Relaxed structures from a DFT study of a Ge dangling bond (backed by three Ge) near the interface of SiO2 on Ge(001)

They can include metastable forms and reference structures, such as a clean host or a free molecule. Learned potentials proposed many of the starting structures, and made any amorphous part.

A reaction's end (Ge96H5O72Si30, net moment 1 μB), relaxed in r2SCAN:
203
Lattice="11.3532 0 0 0 11.3532 0 -0.0758 -0.4005 28.642" pbc="T T T"
O 11.338 5.697 0.366
O 5.647 11.22 0.364
Ge 9.825 10.118 0.634
Ge 6.934 6.861 0.81
Ge 10.27 4.379 0.881
Ge 3.645 3.691 1.049
Ge 4.51 10.048 1.038
Ge 6.693 1.12 1.056
Ge 2.002 1.846 1.098
Ge 1.137 6.793 1.148
Ge 8.426 5.456 2.163
Ge 11.168 8.579 2.151
Ge 0.053 2.738 2.291
Ge 5.651 8.338 2.312
Ge 8.439 11.275 2.274
Ge 5.455 2.726 2.373
Ge 2.707 5.465 2.431
Ge 2.856 11.291 2.366
Ge 9.815 7.02 3.58
Ge 1.33 9.838 3.643
Ge 9.899 1.327 3.659
Ge 7.023 4.106 3.667
Ge 4.191 6.939 3.71
Ge 7.094 9.775 3.717
Ge 4.219 1.266 3.884
Ge 1.319 4.112 3.881
Ge 8.457 2.713 5.096
Ge 5.637 5.541 5.117
Ge 11.22 5.617 5.11
Ge 2.744 8.393 5.075
Ge 8.477 8.361 5.133
Ge 11.298 11.246 5.101
Ge 2.771 2.69 5.243
Ge 5.669 11.177 5.18
Ge 9.835 4.168 6.53
Ge 1.337 6.987 6.535
Ge 7.034 6.963 6.545
Ge 4.171 9.78 6.535
Ge 9.896 9.803 6.532
Ge 1.329 1.276 6.59
Ge 7.075 1.283 6.558
Ge 4.223 4.136 6.574
Ge 11.27 2.744 7.941
Ge 5.597 8.367 7.941
Ge 5.637 2.701 7.976
Ge 2.773 5.559 7.951
Ge 8.435 5.554 7.98
Ge 11.3 8.401 7.981
Ge 2.765 11.207 7.97
Ge 8.479 11.212 7.961
Ge 4.196 1.273 9.378
Ge 9.882 1.309 9.355
Ge 1.36 4.129 9.377
Ge 7.042 4.127 9.405
Ge 4.197 6.963 9.376
Ge 9.869 6.969 9.396
Ge 1.357 9.815 9.414
Ge 7.015 9.793 9.351
Ge 11.286 -0.077 10.794
Ge 2.777 2.692 10.798
Ge 8.468 2.688 10.79
Ge 5.604 5.54 10.803
Ge 11.303 5.543 10.803
Ge 2.804 8.394 10.789
Ge 8.424 8.4 10.789
Ge 5.609 11.198 10.79
Ge 7.044 1.255 12.187
Ge 4.207 4.101 12.218
Ge 9.9 4.078 12.209
Ge 1.388 6.991 12.184
Ge 7.009 6.977 12.222
Ge 4.198 9.799 12.248
Ge 9.816 9.882 12.172
Ge 1.36 1.293 12.259
Ge 8.445 5.504 13.55
Ge 11.297 8.495 13.48
Ge 5.655 2.652 13.603
Ge 2.797 5.552 13.603
Ge 2.745 -0.171 13.679
Ge 8.41 -0.113 13.695
Ge 11.295 2.686 13.709
Ge 5.589 8.379 13.697
Ge 9.928 6.982 14.781
Ge 4.192 1.27 15.039
Ge 7.086 4.066 15.002
Ge 1.338 4.217 15.068
Ge 4.148 6.981 15.118
Ge 1.346 9.732 15.105
Ge 7.002 9.779 15.147
Ge 9.854 1.263 15.157
Ge 0.373 6.186 16.198
Ge 3.055 3.013 16.292
Ge 5.488 5.313 16.325
Ge 8.735 8.445 16.261
Ge 8.806 3.061 16.423
Ge 5.579 -0.097 16.526
Ge 2.247 7.878 16.454
Ge 11.02 10.915 16.52
H 9.884 4.133 16.567
O 4.234 4.197 16.901
O 9.99 9.518 16.858
O 6.679 0.979 17.395
O 10.842 6.014 17.744
O 8.338 7.583 17.747
O 2.455 2.324 17.828
O 6.437 5.703 17.79
O 4.644 10.469 17.877
H 2.918 10.285 17.993
O 8.387 2.744 18.13
O 5.823 8.176 18.099
O 2.038 9.877 18.099
O 11.093 0.121 18.218
Si 6.982 7.082 18.44
Si 7.078 1.946 18.635
O 1.29 4.516 18.73
O 5.889 2.962 19.006
Si 5.22 9.388 18.963
Si 2.218 3.261 19.119
Si 0.142 5.568 19.148
H 1.917 9.79 19.051
O 8.887 10.48 19.399
Si 10.48 10.751 19.53
O 3.569 3.888 19.714
O 11.113 9.29 19.842
O 0.792 6.871 19.865
O 4.084 8.81 19.941
O 6.343 10.049 19.877
O 7.34 1.119 19.994
O 10.401 4.873 20.096
O 7.273 7.028 20.053
Si 5.092 3.733 20.157
O 1.562 2.398 20.321
Si 7.621 10.915 20.287
O 5.604 5.218 20.445
Si 0.492 8.193 20.742
O 10.77 0.35 20.808
Si 6.88 5.883 21.143
O 9.53 2.628 21.245
O 1.882 8.888 21.23
Si 9.573 4.242 21.322
O 8.072 4.807 21.269
Si 3.413 8.371 21.34
O 3.358 6.753 21.48
O 5.173 2.994 21.6
O 1.659 4.537 21.828
Si 10.419 1.452 21.928
Si 1.608 2.89 21.868
O 7.87 10.67 21.854
O 11.063 7.717 22.083
Si 2.648 5.676 22.471
O 0.366 2.159 22.573
O 6.467 6.388 22.638
O 4.182 9.08 22.575
O 2.898 2.41 22.695
O 10.312 4.629 22.716
Si 4.253 3.266 22.907
Si 8.181 0.095 23.235
O 9.666 0.71 23.156
O 3.846 4.822 23.161
O 7.165 1.332 23.443
O 1.742 6.576 23.469
O 4.869 0.133 23.569
Si 0.349 7.418 23.552
Si 4.35 9.995 23.907
O 8.313 5.349 24.126
O 5.05 2.713 24.176
Si 9.901 5.164 24.179
Si 7.051 6.329 24.161
O 0.621 8.852 24.231
Si 5.777 1.278 24.261
O 10.655 6.57 24.433
O 7.959 10.395 24.439
O 7.544 7.817 24.525
O 2.906 10.171 24.592
O 5.481 9.364 24.891
Si 7.081 9.232 25.139
Si 1.628 9.5 25.302
O 10.215 4.15 25.402
O 6.12 5.747 25.377
O 6.069 1.016 25.838
O 8.285 2.455 26.066
O 2.196 8.316 26.248
O 0.804 10.582 26.19
Si 9.195 3.7 26.582
H 9.635 7.918 26.632
O 7.463 9.232 26.722
Si 6.868 2.074 26.775
O 6.005 3.463 26.849
Si 6.53 5.002 26.783
O 8.162 4.933 26.923
Si 8.644 8.491 27.569
Si 2.439 8.356 27.841
Si 0.807 10.862 27.792
O 9.941 3.247 27.933
O 1.676 0.844 28.067
O 5.934 5.788 28.077
O 7.211 1.494 28.227
O 3.943 8.821 28.186
H 3.929 3.642 28.257
O 2.082 6.915 28.437
O 10.737 -0.317 28.536
O 1.452 9.508 28.469
O 8.089 7.398 28.603

A reaction's end (Ge96H5O72Si30, net moment 1 μB), relaxed in r2SCAN:
203
Lattice="11.3532 0 0 0 11.3532 0 -0.0758 -0.4005 28.642" pbc="T T T"
O 11.341 5.696 0.366
O 5.648 11.215 0.369
Ge 9.828 10.116 0.636
Ge 6.935 6.863 0.811
Ge 10.275 4.379 0.888
Ge 3.649 3.69 1.048
Ge 4.513 10.044 1.047
Ge 6.699 1.114 1.054
Ge 2.004 1.846 1.099
Ge 1.142 6.794 1.143
Ge 8.434 5.463 2.164
Ge 11.174 8.579 2.151
Ge 0.057 2.738 2.296
Ge 5.655 8.336 2.32
Ge 8.445 11.274 2.277
Ge 5.463 2.728 2.366
Ge 2.711 5.467 2.429
Ge 2.859 11.292 2.368
Ge 9.822 7.022 3.584
Ge 1.332 9.84 3.645
Ge 9.901 1.329 3.662
Ge 7.026 4.111 3.665
Ge 4.192 6.939 3.714
Ge 7.099 9.775 3.721
Ge 4.225 1.268 3.881
Ge 1.325 4.114 3.882
Ge 8.458 2.717 5.096
Ge 5.639 5.542 5.119
Ge 11.225 5.618 5.113
Ge 2.746 8.394 5.078
Ge 8.482 8.361 5.137
Ge 11.3 11.248 5.104
Ge 2.777 2.692 5.242
Ge 5.672 11.179 5.18
Ge 9.837 4.17 6.531
Ge 1.339 6.991 6.538
Ge 7.037 6.964 6.547
Ge 4.175 9.782 6.536
Ge 9.898 9.805 6.535
Ge 1.333 1.278 6.59
Ge 7.077 1.286 6.558
Ge 4.226 4.136 6.576
Ge 11.273 2.746 7.943
Ge 2.776 5.561 7.95
Ge 5.602 8.371 7.945
Ge 5.639 2.702 7.979
Ge 8.436 5.555 7.982
Ge 11.3 8.403 7.985
Ge 2.766 11.206 7.971
Ge 8.48 11.215 7.962
Ge 4.196 1.273 9.378
Ge 9.882 1.311 9.357
Ge 1.36 4.137 9.376
Ge 7.044 4.127 9.409
Ge 4.2 6.964 9.377
Ge 9.866 6.972 9.399
Ge 1.356 9.816 9.417
Ge 7.019 9.8 9.357
Ge 5.609 -0.15 10.795
Ge 11.283 -0.077 10.798
Ge 2.776 2.694 10.791
Ge 8.469 2.687 10.795
Ge 5.608 5.543 10.804
Ge 11.301 5.548 10.805
Ge 2.802 8.39 10.787
Ge 8.427 8.405 10.797
Ge 7.045 1.257 12.198
Ge 4.213 4.091 12.208
Ge 9.902 4.08 12.211
Ge 1.388 6.99 12.188
Ge 7.01 6.98 12.227
Ge 4.197 9.793 12.243
Ge 9.824 9.883 12.189
Ge 1.356 1.301 12.254
Ge 11.314 8.498 13.507
Ge 5.66 2.663 13.613
Ge 2.796 5.529 13.584
Ge 8.454 5.512 13.55
Ge 2.75 -0.162 13.658
Ge 8.398 -0.124 13.706
Ge 11.293 2.688 13.716
Ge 5.578 8.371 13.699
Ge 9.937 6.981 14.797
Ge 4.191 1.26 15.022
Ge 7.06 4.119 15.006
Ge 1.344 4.214 15.072
Ge 4.103 6.981 15.098
Ge 1.353 9.791 15.12
Ge 9.821 1.287 15.159
Ge 6.978 9.774 15.161
Ge 0.393 6.189 16.202
Ge 3.048 2.978 16.287
Ge 5.445 5.345 16.349
Ge 8.718 8.44 16.266
Ge 8.771 3.093 16.417
Ge 2.241 7.882 16.424
Ge 5.535 -0.11 16.537
Ge 10.995 10.93 16.494
H 9.871 4.141 16.575
O 9.967 9.536 16.835
O 4.304 4.088 16.864
O 6.637 0.973 17.405
O 2.445 2.298 17.832
O 6.441 5.705 17.795
O 10.878 6.022 17.756
O 8.345 7.585 17.765
O 4.584 10.45 17.847
O 8.357 2.748 18.12
O 5.837 8.192 18.108
O 11.243 0.012 18.21
O 3.477 6.446 18.242
Si 6.982 7.085 18.45
Si 7.054 1.945 18.631
H 3.395 5.607 18.725
O 1.183 4.399 18.809
H 3.683 7.103 18.919
Si 5.195 9.414 18.936
O 5.867 2.957 19.024
Si 2.212 3.21 19.136
Si 0.122 5.558 19.176
O 8.914 10.529 19.346
Si 10.522 10.717 19.512
O 3.556 3.993 19.594
O 6.334 10.076 19.841
O 0.821 6.836 19.898
O 4.075 8.774 19.918
O 11.076 9.237 19.855
O 7.342 1.127 19.991
Si 5.048 3.738 20.143
O 10.326 4.941 20.113
O 7.264 7.003 20.066
Si 7.633 10.918 20.244
O 1.745 2.326 20.402
O 5.578 5.205 20.486
O 10.812 0.352 20.765
Si 0.503 8.176 20.751
O 9.552 2.626 21.206
Si 6.868 5.869 21.165
Si 9.55 4.238 21.331
O 8.031 4.763 21.307
Si 3.408 8.397 21.348
O 1.873 8.881 21.273
O 3.372 6.771 21.488
O 5.006 2.957 21.558
O 1.702 4.523 21.826
O 7.895 10.638 21.806
Si 10.434 1.442 21.887
Si 1.645 2.875 21.93
O 11.063 7.7 22.089
Si 2.663 5.686 22.48
O 0.36 2.161 22.556
O 4.204 9.122 22.552
O 10.299 4.608 22.725
O 6.464 6.388 22.657
O 2.859 2.442 22.892
Si 4.237 3.283 22.95
O 9.683 0.685 23.106
Si 8.201 0.064 23.187
O 3.87 4.851 23.179
O 7.189 1.305 23.394
O 1.745 6.571 23.474
O 4.858 0.172 23.561
Si 0.35 7.414 23.556
Si 4.355 10.028 23.894
O 5.147 2.754 24.15
O 8.313 5.348 24.142
Si 5.815 1.288 24.234
Si 9.901 5.157 24.188
Si 7.046 6.321 24.181
O 0.623 8.845 24.239
O 10.66 6.561 24.437
O 7.98 10.374 24.396
O 7.53 7.808 24.553
O 2.905 10.178 24.572
O 5.49 9.397 24.873
Si 7.086 9.244 25.13
Si 1.637 9.503 25.297
O 10.223 4.15 25.413
O 6.118 5.731 25.394
O 6.1 1.011 25.808
O 8.3 2.451 26.063
O 2.221 8.326 26.243
O 0.815 10.584 26.188
Si 9.204 3.695 26.592
H 9.629 7.935 26.625
O 7.473 9.275 26.711
Si 6.885 2.059 26.768
Si 6.532 4.984 26.798
O 6.014 3.443 26.858
O 8.165 4.922 26.936
Si 8.637 8.509 27.561
Si 2.449 8.355 27.838
Si 0.814 10.861 27.79
O 9.947 3.239 27.943
O 1.679 0.845 28.068
O 5.931 5.76 28.095
O 7.225 1.463 28.214
O 3.953 8.808 28.197
H 3.926 3.639 28.255
O 2.076 6.913 28.423
O 10.743 -0.323 28.533
O 1.463 9.509 28.466
O 8.06 7.408 28.573

A reaction's end (Ge96H5O72Si30, net moment 1 μB), relaxed in r2SCAN:
203
Lattice="11.3532 0 0 0 11.3532 0 -0.0758 -0.4005 28.642" pbc="T T T"
O 11.34 5.697 0.366
O 5.647 11.218 0.368
Ge 9.827 10.118 0.634
Ge 6.936 6.864 0.81
Ge 10.274 4.38 0.887
Ge 3.648 3.692 1.046
Ge 4.512 10.046 1.045
Ge 6.699 1.116 1.053
Ge 2.004 1.847 1.097
Ge 1.141 6.795 1.142
Ge 8.433 5.464 2.163
Ge 11.174 8.581 2.15
Ge 0.057 2.74 2.295
Ge 5.656 8.338 2.318
Ge 8.444 11.276 2.276
Ge 5.463 2.73 2.365
Ge 2.711 5.468 2.428
Ge 2.859 11.294 2.367
Ge 9.822 7.024 3.582
Ge 1.332 9.841 3.644
Ge 9.901 1.331 3.662
Ge 7.026 4.112 3.664
Ge 4.192 6.941 3.712
Ge 7.099 9.777 3.72
Ge 4.225 1.27 3.879
Ge 1.325 4.116 3.881
Ge 8.458 2.718 5.096
Ge 5.639 5.543 5.118
Ge 11.225 5.62 5.112
Ge 2.747 8.396 5.076
Ge 8.482 8.363 5.136
Ge 11.3 11.249 5.103
Ge 2.777 2.693 5.241
Ge 5.672 11.181 5.179
Ge 9.838 4.172 6.53
Ge 1.34 6.992 6.537
Ge 7.037 6.966 6.546
Ge 4.175 9.783 6.536
Ge 9.899 9.806 6.534
Ge 1.333 1.28 6.59
Ge 7.077 1.287 6.558
Ge 4.227 4.138 6.574
Ge 11.273 2.747 7.943
Ge 2.777 5.562 7.949
Ge 5.602 8.373 7.944
Ge 5.64 2.703 7.978
Ge 8.437 5.556 7.981
Ge 11.3 8.404 7.984
Ge 2.766 11.207 7.97
Ge 8.48 11.216 7.961
Ge 4.196 1.274 9.377
Ge 9.882 1.312 9.357
Ge 1.361 4.138 9.375
Ge 7.045 4.129 9.408
Ge 4.2 6.965 9.376
Ge 9.866 6.974 9.399
Ge 1.356 9.818 9.416
Ge 7.019 9.801 9.356
Ge 5.609 -0.149 10.794
Ge 11.284 -0.075 10.798
Ge 2.776 2.696 10.791
Ge 8.469 2.689 10.795
Ge 5.608 5.544 10.803
Ge 11.302 5.55 10.804
Ge 2.802 8.392 10.786
Ge 8.428 8.406 10.797
Ge 7.045 1.259 12.197
Ge 4.213 4.093 12.208
Ge 9.904 4.081 12.21
Ge 1.388 6.992 12.188
Ge 7.011 6.981 12.226
Ge 4.198 9.793 12.242
Ge 9.824 9.884 12.188
Ge 1.357 1.302 12.254
Ge 8.456 5.513 13.548
Ge 11.314 8.5 13.507
Ge 5.661 2.666 13.613
Ge 2.797 5.532 13.583
Ge 2.752 -0.161 13.657
Ge 8.398 -0.122 13.705
Ge 11.295 2.689 13.717
Ge 5.579 8.372 13.698
Ge 9.937 6.982 14.797
Ge 4.192 1.262 15.021
Ge 7.06 4.123 15.005
Ge 1.345 4.217 15.073
Ge 4.102 6.983 15.098
Ge 1.353 9.795 15.119
Ge 9.82 1.289 15.158
Ge 6.978 9.776 15.16
Ge 0.393 6.192 16.202
Ge 3.049 2.98 16.286
Ge 5.445 5.348 16.35
Ge 8.718 8.442 16.265
Ge 8.771 3.097 16.415
Ge 2.241 7.886 16.423
Ge 5.535 -0.109 16.536
Ge 10.994 10.934 16.493
H 9.872 4.144 16.575
O 9.97 9.536 16.833
O 4.31 4.084 16.863
O 6.642 0.969 17.406
O 2.447 2.297 17.831
O 6.442 5.709 17.795
O 10.879 6.023 17.756
O 8.347 7.587 17.765
O 4.584 10.452 17.847
O 8.358 2.75 18.117
O 5.841 8.197 18.108
O 11.237 0.015 18.21
O 3.487 6.443 18.241
Si 6.983 7.088 18.45
Si 7.057 1.943 18.631
H 3.399 5.607 18.725
O 1.193 4.404 18.803
H 3.692 7.1 18.917
Si 5.195 9.418 18.936
O 5.87 2.953 19.024
Si 2.215 3.21 19.134
Si 0.126 5.557 19.174
O 8.913 10.52 19.348
Si 10.52 10.716 19.512
O 3.559 3.987 19.598
O 6.329 10.081 19.845
O 0.822 6.835 19.898
O 4.074 8.774 19.917
O 11.082 9.238 19.851
O 7.351 1.127 19.991
Si 5.053 3.735 20.144
O 10.334 4.933 20.111
O 7.263 7.007 20.065
Si 7.634 10.917 20.246
O 1.74 2.327 20.398
O 5.583 5.202 20.484
O 10.806 0.351 20.766
Si 0.504 8.176 20.75
O 9.55 2.626 21.211
Si 6.87 5.871 21.164
Si 9.553 4.239 21.331
O 8.037 4.77 21.304
Si 3.409 8.396 21.347
O 1.874 8.88 21.274
O 3.373 6.77 21.486
O 5.014 2.957 21.56
O 1.702 4.523 21.824
O 7.895 10.639 21.808
Si 10.432 1.441 21.889
Si 1.644 2.874 21.927
O 11.062 7.701 22.087
Si 2.663 5.686 22.478
O 0.36 2.16 22.555
O 4.206 9.121 22.55
O 10.303 4.611 22.725
O 6.465 6.388 22.656
O 2.86 2.44 22.884
Si 4.238 3.282 22.949
O 9.683 0.685 23.109
Si 8.201 0.065 23.189
O 3.869 4.85 23.178
O 7.188 1.306 23.396
O 1.745 6.571 23.471
O 4.86 0.171 23.561
Si 0.35 7.414 23.554
Si 4.356 10.027 23.893
O 8.314 5.348 24.14
Si 5.814 1.288 24.235
O 5.144 2.753 24.152
Si 9.902 5.159 24.187
Si 7.047 6.322 24.18
O 0.624 8.846 24.236
O 10.661 6.562 24.437
O 7.98 10.375 24.399
O 7.532 7.808 24.551
O 2.906 10.177 24.57
O 5.49 9.395 24.873
Si 7.086 9.243 25.13
Si 1.637 9.504 25.295
O 10.223 4.151 25.413
O 6.119 5.731 25.393
O 6.099 1.012 25.809
O 8.3 2.452 26.062
O 2.219 8.326 26.242
O 0.815 10.585 26.185
Si 9.203 3.697 26.591
H 9.63 7.939 26.624
O 7.471 9.272 26.712
Si 6.885 2.06 26.768
Si 6.532 4.986 26.797
O 6.014 3.444 26.858
O 8.165 4.923 26.935
Si 8.637 8.509 27.561
Si 2.447 8.357 27.837
Si 0.813 10.862 27.788
O 9.946 3.24 27.942
O 1.677 0.846 28.066
O 5.932 5.763 28.093
O 7.225 1.465 28.214
O 3.951 8.811 28.195
H 3.924 3.643 28.252
O 2.075 6.914 28.422
O 10.741 -0.321 28.529
O 1.46 9.51 28.464
O 8.064 7.406 28.572

A reaction's end (Ge96H5O72Si30, net moment 1 μB), relaxed in r2SCAN:
203
Lattice="11.3532 0 0 0 11.3532 0 -0.0758 -0.4005 28.642" pbc="T T T"
O 11.34 5.695 0.361
O 5.643 11.216 0.366
Ge 9.821 10.117 0.639
Ge 6.935 6.869 0.803
Ge 10.274 4.382 0.894
Ge 6.701 1.115 1.041
Ge 3.646 3.696 1.035
Ge 4.508 10.045 1.04
Ge 2.001 1.851 1.088
Ge 1.139 6.797 1.134
Ge 11.175 8.583 2.147
Ge 8.438 5.479 2.16
Ge 0.061 2.744 2.298
Ge 5.467 2.736 2.349
Ge 5.657 8.342 2.314
Ge 8.443 11.281 2.277
Ge 2.713 5.473 2.42
Ge 2.858 11.299 2.358
Ge 9.826 7.031 3.583
Ge 1.335 9.848 3.636
Ge 9.903 1.336 3.659
Ge 7.029 4.12 3.653
Ge 4.194 6.946 3.707
Ge 7.1 9.782 3.718
Ge 4.23 1.277 3.867
Ge 1.331 4.123 3.878
Ge 8.462 2.729 5.089
Ge 5.644 5.549 5.11
Ge 11.231 5.628 5.111
Ge 2.752 8.408 5.071
Ge 8.486 8.37 5.134
Ge 11.305 11.255 5.098
Ge 2.786 2.7 5.235
Ge 5.674 11.19 5.174
Ge 7.081 1.298 6.55
Ge 9.842 4.18 6.526
Ge 1.346 7.006 6.532
Ge 7.041 6.971 6.541
Ge 4.18 9.794 6.533
Ge 9.905 9.814 6.529
Ge 1.341 1.286 6.582
Ge 4.236 4.145 6.568
Ge 11.281 2.754 7.936
Ge 2.789 5.576 7.937
Ge 5.611 8.382 7.941
Ge 5.651 2.715 7.977
Ge 8.441 5.563 7.979
Ge 11.306 8.415 7.983
Ge 2.776 11.222 7.971
Ge 8.486 11.226 7.954
Ge 9.884 1.323 9.348
Ge 4.208 1.291 9.379
Ge 7.053 4.139 9.413
Ge 1.374 4.153 9.355
Ge 4.212 6.971 9.372
Ge 9.869 6.982 9.393
Ge 1.366 9.829 9.412
Ge 7.029 9.812 9.35
Ge 5.628 -0.137 10.794
Ge 11.29 -0.06 10.792
Ge 2.792 2.729 10.785
Ge 8.482 2.699 10.802
Ge 5.618 5.556 10.816
Ge 11.313 5.555 10.786
Ge 2.812 8.397 10.78
Ge 8.435 8.415 10.798
Ge 1.36 1.339 12.223
Ge 7.053 1.276 12.206
Ge 4.222 4.116 12.229
Ge 9.927 4.094 12.205
Ge 1.386 6.998 12.171
Ge 7.022 6.993 12.241
Ge 4.201 9.811 12.228
Ge 9.834 9.893 12.181
Ge -0.009 8.519 13.507
Ge 2.726 -0.153 13.616
Ge 5.66 2.669 13.641
Ge 8.49 5.522 13.558
Ge 2.791 5.563 13.599
Ge 8.421 -0.117 13.709
Ge -0.032 2.71 13.727
Ge 5.59 8.407 13.712
Ge 9.959 7.016 14.803
Ge 4.153 1.247 15.002
Ge 7.103 4.121 14.998
Ge 1.35 4.253 15.101
Ge 4.118 6.998 15.108
Ge 1.457 9.719 15.087
Ge 9.875 1.265 15.151
Ge 6.989 9.808 15.174
Ge 3.054 2.976 16.29
Ge 0.357 6.194 16.265
Ge 8.712 8.452 16.277
Ge 8.802 3.064 16.428
Ge 5.462 5.316 16.381
Ge 5.511 -0.096 16.535
Ge 11.081 10.867 16.495
H 9.911 4.101 16.598
O 4.493 3.891 16.762
O 9.985 9.529 16.837
Ge 2.43 7.469 16.863
O 6.581 1.023 17.391
O 2.447 2.322 17.837
O 6.455 5.669 17.824
O 10.787 5.953 17.779
O 8.314 7.604 17.772
H 2.272 8.694 17.762
O 4.589 10.424 17.831
O 3.299 6.242 17.876
O 8.365 2.722 18.119
O 5.782 8.124 18.116
O -0.045 -0.027 18.204
Si 6.968 7.066 18.47
Si 7.032 1.962 18.631
O 1.119 4.363 18.848
H 3.125 6.268 18.825
Si 5.187 9.383 18.926
O 5.9 3.016 19.049
Si 2.22 3.232 19.147
Si 0.067 5.526 19.198
O 8.94 10.579 19.305
Si 10.545 10.718 19.505
O 3.554 4.013 19.589
O 6.388 10.026 19.767
O 0.806 6.829 19.851
O 11.047 9.222 19.866
O 7.301 1.113 19.975
O 4.076 8.835 19.951
Si 5.034 3.775 20.148
O 7.284 6.988 20.079
O 10.281 4.962 20.169
Si 7.643 10.912 20.204
O 1.774 2.323 20.411
O 5.557 5.238 20.521
O 10.838 0.358 20.75
Si 0.493 8.156 20.74
O 9.54 2.612 21.215
Si 6.861 5.874 21.193
Si 3.398 8.392 21.341
O 1.858 8.867 21.255
Si 9.518 4.222 21.372
O 7.998 4.742 21.356
O 3.35 6.763 21.465
O 4.997 2.97 21.554
O 1.696 4.521 21.838
O 7.905 10.626 21.766
Si 10.441 1.433 21.882
Si 1.653 2.87 21.934
O 11.07 7.657 22.079
Si 2.665 5.684 22.48
O 0.362 2.156 22.553
O 4.168 9.092 22.581
O 6.471 6.41 22.684
O 10.279 4.578 22.762
O 2.859 2.448 22.91
Si 4.24 3.286 22.951
O 9.688 0.659 23.088
Si 8.2 0.048 23.152
O 3.875 4.856 23.182
O 7.19 1.292 23.36
O 4.858 0.162 23.543
O 1.758 6.57 23.483
Si 0.359 7.405 23.552
Si 4.34 10.026 23.898
O 5.159 2.748 24.14
Si 5.82 1.279 24.208
Si 9.9 5.159 24.215
O 8.313 5.359 24.179
Si 7.04 6.324 24.211
O 0.626 8.847 24.218
O 10.671 6.56 24.443
O 7.967 10.36 24.361
O 7.518 7.806 24.606
O 2.896 10.203 24.586
O 5.476 9.404 24.883
Si 7.074 9.259 25.135
Si 1.625 9.51 25.288
O 10.227 4.164 25.449
O 6.108 5.718 25.414
O 6.114 0.998 25.782
O 8.304 2.45 26.058
O 2.209 8.332 26.235
O 0.791 10.58 26.183
Si 9.198 3.691 26.609
H 9.625 7.974 26.615
O 7.475 9.331 26.712
Si 6.887 2.044 26.752
Si 6.52 4.965 26.813
O 6.007 3.421 26.859
O 8.152 4.907 26.963
Si 8.625 8.533 27.55
Si 2.442 8.36 27.828
Si 0.802 10.862 27.785
O 9.934 3.224 27.961
O 1.665 0.848 28.059
O 5.916 5.73 28.117
O 7.231 1.441 28.195
H 3.914 3.648 28.24
O 3.946 8.809 28.191
O 2.069 6.916 28.413
O 10.735 -0.323 28.535
O 8.031 7.409 28.525
O 1.458 9.513 28.461
